Relaxed point defects in C11Sc9Ta2Ti2 (P-1)

Each is one defect in a periodic cell, named by the atoms that it adds and removes. Nearby atoms may have rearranged, and its site needn't be the most stable one. Unless it was free, the lattice is the bulk crystal's, which may come from another functional.

O in place of one C atom (C43OSc36Ta8Ti8, net moment 5.9 μB), relaxed in r2SCAN:
96
Lattice="-1.8442 11.1692 0.1139 2.7808 -5.1597 10.1206 12.1934 -5.5507 -0.08" pbc="T T T"
O 0.005 0.003 0.001
C 5.644 0.025 -0.012
C 4.71 5.596 0.048
C -0.919 5.586 0.058
Sc 3.727 -1.254 0.268
Sc 9.369 -1.239 0.259
Sc 2.8 4.339 0.316
Sc 8.396 4.328 0.315
C 7.547 -2.58 0.844
C 0.967 2.958 0.893
C 6.631 3.016 0.899
Sc 11.293 -3.913 0.996
C 0.031 8.614 0.965
Sc 4.731 1.675 1.086
Sc 10.357 1.692 1.083
Sc 3.804 7.259 1.143
C 2.82 0.566 1.701
C 8.477 0.589 1.716
C 7.592 6.151 1.736
C 1.904 6.171 1.782
Sc 6.677 -0.721 1.945
Sc 1.062 -0.756 1.99
Sc 0.109 4.843 2.008
Sc 5.754 4.866 2.001
Ta 8.195 -3.369 2.714
Ta 1.628 2.187 2.777
Ta 7.271 2.212 2.774
Ta 0.711 7.769 2.843
C 12.168 -4.525 3.044
C 5.609 1.066 3.141
C 11.252 1.077 3.132
C 4.696 6.647 3.196
Ti 10.229 -5.599 3.499
Ti 3.671 -0.018 3.584
Ti 9.298 -0.009 3.565
Ti 2.741 5.564 3.636
C 1.986 -1.619 3.806
C 7.627 -1.613 3.793
C 1.067 3.953 3.859
C 6.699 3.976 3.853
Sc 5.612 -2.806 4.402
Sc 11.243 -2.789 4.388
Sc 10.32 2.796 4.445
Sc 4.688 2.784 4.459
C 9.395 -4.137 4.577
C 2.829 1.438 4.649
C 8.467 1.45 4.652
C 1.903 7.026 4.705
Sc 7.49 -5.354 5.021
Sc 0.934 0.215 5.09
Sc 6.567 0.231 5.078
Sc 0.008 5.798 5.146
C 11.232 -6.564 5.45
C 4.668 -0.989 5.504
C 10.307 -0.977 5.508
C 3.74 4.598 5.577
Sc 2.814 -2.335 5.711
Sc 8.447 -2.323 5.697
Sc 1.893 3.251 5.769
Sc 7.523 3.268 5.755
C 6.435 -3.516 6.303
C 12.069 -3.49 6.298
C 5.508 2.074 6.363
C 11.15 2.082 6.35
Ti 10.393 -5.103 6.52
Ti 3.837 0.471 6.592
Ti 9.464 0.479 6.574
Ti 2.906 6.062 6.657
C 8.439 -6.186 6.96
C 1.883 -0.615 7.024
C 7.527 -0.605 7.015
C 0.968 4.987 7.113
Ta 12.423 -7.307 7.313
Ta 5.864 -1.75 7.383
Ta 11.508 -1.725 7.38
Ta 4.94 3.83 7.442
Sc 13.027 -4.381 8.148
Sc 7.381 -4.404 8.155
Sc 6.459 1.183 8.211
Sc 12.073 1.218 8.166
C 5.544 -5.69 8.42
C 11.232 -5.709 8.374
C 4.658 -0.128 8.44
C 10.316 -0.104 8.455
Sc 9.332 -6.798 9.013
Sc 2.778 -1.23 9.073
Sc 8.405 -1.213 9.071
C 13.105 -8.153 9.192
Sc 1.843 4.375 9.16
C 6.505 -2.553 9.256
C 12.17 -2.497 9.263
C 5.588 3.041 9.312
Sc 4.74 -3.866 9.843
Sc 10.336 -3.877 9.84
Sc 3.766 1.7 9.896
Sc 9.409 1.715 9.888
